Relaxed surfaces of UC5O6N2H2 (C2/c)

Miller indices refer to the conventional cell with roughly a = 20.4 Å, b = 6.8 Å, c = 13.5 Å, beta = 122.8°. A slab's termination, or an adsorbate's site, needn't be the most stable one. Unless it was free, the lattice is the bulk crystal's, which may come from another functional.

A (100) slab (40 C, 16 H, 16 N, 48 O and 8 U atoms), relaxed in r2SCAN+rVV10:
128
Lattice="6.7594 0 0 0 13.6007 0 0 0 31.1982" pbc="T T F"
O 0.476 5.171 7.629
O 6.283 11.971 7.629
N 3.01 1.83 9.041
H 4.163 6.546 8.994
N 3.749 8.63 9.041
H 2.597 13.346 8.994
C 3.322 0.534 9.057
H 2.06 2.222 9.1
C 3.437 7.334 9.057
H 4.7 9.022 9.1
N 4.628 0.378 9.199
C 4.144 2.563 9.2
O 2.878 4.496 9.222
N 2.132 7.178 9.199
C 2.615 9.363 9.2
O 3.882 11.296 9.222
C 5.161 1.633 9.288
C 4.037 4.015 9.333
C 1.598 8.433 9.288
C 2.722 10.816 9.333
C 6.609 1.688 9.4
O 0.474 2.786 9.381
U 0.62 5.181 9.386
C 0.15 8.489 9.4
O 6.285 9.587 9.381
U 6.139 11.981 9.386
O 0.431 0.569 9.472
O 6.328 7.369 9.472
O 5.07 4.702 9.559
O 1.689 11.502 9.559
O 0.735 5.217 11.151
O 6.024 12.017 11.151
O 2.546 2.717 11.685
O 4.214 9.517 11.685
O 3.781 0.568 13.221
O 2.979 7.369 13.221
O 5.081 3.229 13.283
O 2.918 5.148 13.346
O 1.679 10.029 13.283
O 3.841 11.948 13.346
U 2.752 2.762 13.437
C 3.542 6.247 13.367
U 4.007 9.562 13.437
C 3.218 13.048 13.367
C 6.102 3.915 13.558
C 4.983 6.3 13.597
C 0.658 10.715 13.558
C 1.777 13.1 13.597
N 1.246 0.752 13.741
O 0.5 3.433 13.713
C 5.993 5.365 13.719
N 5.513 7.552 13.741
O 6.259 10.233 13.713
C 0.766 12.165 13.719
C 6.707 0.59 13.948
H 1.314 5.71 13.908
C 0.052 7.39 13.948
H 5.445 12.511 13.908
N 0.364 6.093 13.952
N 6.395 12.894 13.952
H 5.981 1.374 14.06
H 0.779 8.174 14.06
O 2.946 2.797 15.197
O 3.813 9.598 15.197
O 2.946 6.492 16.001
O 3.813 13.292 16.001
H 0.779 1.115 17.139
H 5.981 7.915 17.139
C 0.052 1.899 17.25
N 0.364 3.195 17.246
C 6.707 8.699 17.25
N 6.395 9.996 17.246
H 1.314 3.579 17.29
H 5.445 10.379 17.29
N 5.513 1.737 17.457
C 5.993 3.924 17.479
O 0.5 5.856 17.485
N 1.246 8.537 17.457
C 0.766 10.724 17.479
O 6.259 12.656 17.485
C 4.983 2.989 17.601
C 6.102 5.374 17.64
C 1.777 9.789 17.601
C 0.658 12.174 17.64
C 3.542 3.042 17.832
U 2.752 6.527 17.761
C 3.218 9.842 17.832
U 4.007 13.327 17.761
O 2.918 4.141 17.852
O 5.081 6.06 17.915
O 3.841 10.941 17.852
O 1.679 12.86 17.915
O 2.979 1.92 17.977
O 3.781 8.721 17.977
O 2.546 6.572 19.513
O 4.214 13.372 19.513
O 0.735 4.072 20.048
O 6.024 10.872 20.048
O 5.07 4.587 21.639
O 1.689 11.388 21.639
O 6.328 1.92 21.726
O 0.431 8.72 21.726
C 0.15 0.8 21.799
U 0.62 4.108 21.812
O 0.474 6.503 21.817
C 6.609 7.601 21.799
U 6.139 10.909 21.812
O 6.285 13.303 21.817
C 1.598 0.856 21.91
C 4.037 5.274 21.865
C 5.161 7.656 21.91
C 2.722 12.074 21.865
N 2.132 2.111 21.999
O 2.878 4.793 21.976
C 4.144 6.726 21.998
N 4.628 8.911 21.999
O 3.882 11.593 21.976
C 2.615 13.526 21.998
H 4.7 0.266 22.098
C 3.437 1.955 22.141
H 2.06 7.067 22.098
C 3.322 8.755 22.141
N 3.749 0.659 22.157
H 4.163 2.743 22.204
N 3.01 7.459 22.157
H 2.597 9.543 22.204
O 0.476 4.118 23.57
O 6.283 10.918 23.57

A (100) slab (40 C, 16 H, 16 N, 48 O and 8 U atoms), relaxed in r2SCAN+rVV10:
128
Lattice="6.7594 0 0 0 13.6007 0 0 0 31.5742" pbc="T T F"
O 0.806 4.035 7.693
O 5.954 10.836 7.693
O 6.352 1.893 9.281
O 0.463 6.474 9.334
O 0.408 8.693 9.281
O 6.296 13.274 9.334
C 0.159 0.771 9.391
U 0.616 4.08 9.441
O 5.055 4.549 9.356
C 6.6 7.571 9.391
U 6.143 10.88 9.441
O 1.705 11.349 9.356
C 1.603 0.825 9.614
C 4.029 5.243 9.573
C 5.157 7.626 9.614
C 2.73 12.043 9.573
O 2.863 4.772 9.688
C 4.139 6.695 9.713
O 3.897 11.572 9.688
C 2.62 13.495 9.713
N 2.13 2.077 9.763
N 4.63 8.878 9.763
H 4.703 0.245 9.91
N 3.751 0.627 9.934
H 2.057 7.045 9.91
N 3.008 7.428 9.934
C 3.431 1.922 9.953
C 3.329 8.723 9.953
H 4.155 2.708 10.065
H 2.605 9.508 10.065
O 0.452 4.123 11.206
O 6.307 10.924 11.206
O 6.33 0.915 12.041
O 0.429 7.715 12.041
H 2.608 2.332 13.153
H 4.152 9.132 13.153
C 3.331 3.118 13.267
N 3.017 4.414 13.255
H 2.067 4.796 13.287
C 3.428 9.918 13.267
N 3.742 11.214 13.255
H 4.693 11.596 13.287
O 3.891 0.273 13.531
N 4.628 2.959 13.486
C 4.143 5.146 13.498
O 2.868 7.073 13.531
N 2.131 9.759 13.486
C 2.616 11.946 13.498
C 5.155 4.212 13.63
C 1.604 11.013 13.63
C 4.028 6.594 13.673
C 2.731 13.395 13.673
U 6.146 0.953 13.803
U 0.613 7.753 13.803
C 6.596 4.269 13.859
O 0.455 5.37 13.889
C 0.163 11.07 13.859
O 6.305 12.171 13.889
O 1.712 0.482 13.951
O 0.405 3.149 13.992
O 5.047 7.282 13.951
O 6.354 9.949 13.992
O 5.969 0.999 15.559
O 0.79 7.799 15.559
O 2.59 5.223 16.016
O 4.17 12.023 16.016
O 3.785 3.073 17.582
O 5.092 5.74 17.623
O 2.974 9.873 17.582
O 1.668 12.54 17.623
O 3.834 0.851 17.685
C 3.216 1.952 17.715
O 2.925 7.651 17.685
C 3.543 8.752 17.715
U 2.767 5.269 17.771
U 3.993 12.069 17.771
C 1.775 2.009 17.945
C 6.111 6.428 17.901
C 4.984 8.809 17.945
C 0.648 13.228 17.901
O 0.512 5.949 18.044
O 6.248 12.749 18.044
C 0.764 1.076 18.076
N 1.249 3.263 18.088
C 5.996 7.876 18.076
N 5.511 10.063 18.088
H 5.446 1.426 18.287
N 6.397 1.807 18.319
C 6.711 3.104 18.307
H 1.313 8.226 18.287
N 0.363 8.608 18.319
C 0.048 9.904 18.307
H 5.987 3.889 18.421
H 0.772 10.69 18.421
O 2.95 5.306 19.533
O 3.809 12.107 19.533
O 3.832 2.098 20.368
O 2.928 8.898 20.368
H 0.775 3.513 21.509
H 5.984 10.314 21.509
C 0.051 4.299 21.621
N 0.371 5.594 21.641
C 6.708 11.1 21.621
N 6.388 12.394 21.641
H 1.323 5.976 21.664
H 5.436 12.777 21.664
N 5.51 4.144 21.811
N 1.25 10.945 21.811
O 6.243 1.449 21.887
C 6 6.327 21.862
O 0.517 8.25 21.887
C 0.76 13.128 21.862
C 0.65 0.979 22.001
C 4.983 5.396 21.96
C 6.11 7.779 22.001
C 1.777 12.197 21.96
U 3.996 2.142 22.133
U 2.764 8.942 22.133
O 1.675 1.673 22.219
C 3.539 5.45 22.183
O 2.916 6.548 22.24
O 5.085 8.473 22.219
C 3.221 12.251 22.183
O 3.843 13.348 22.24
O 2.972 4.329 22.293
O 3.787 11.129 22.293
O 4.185 2.186 23.881
O 2.574 8.986 23.881
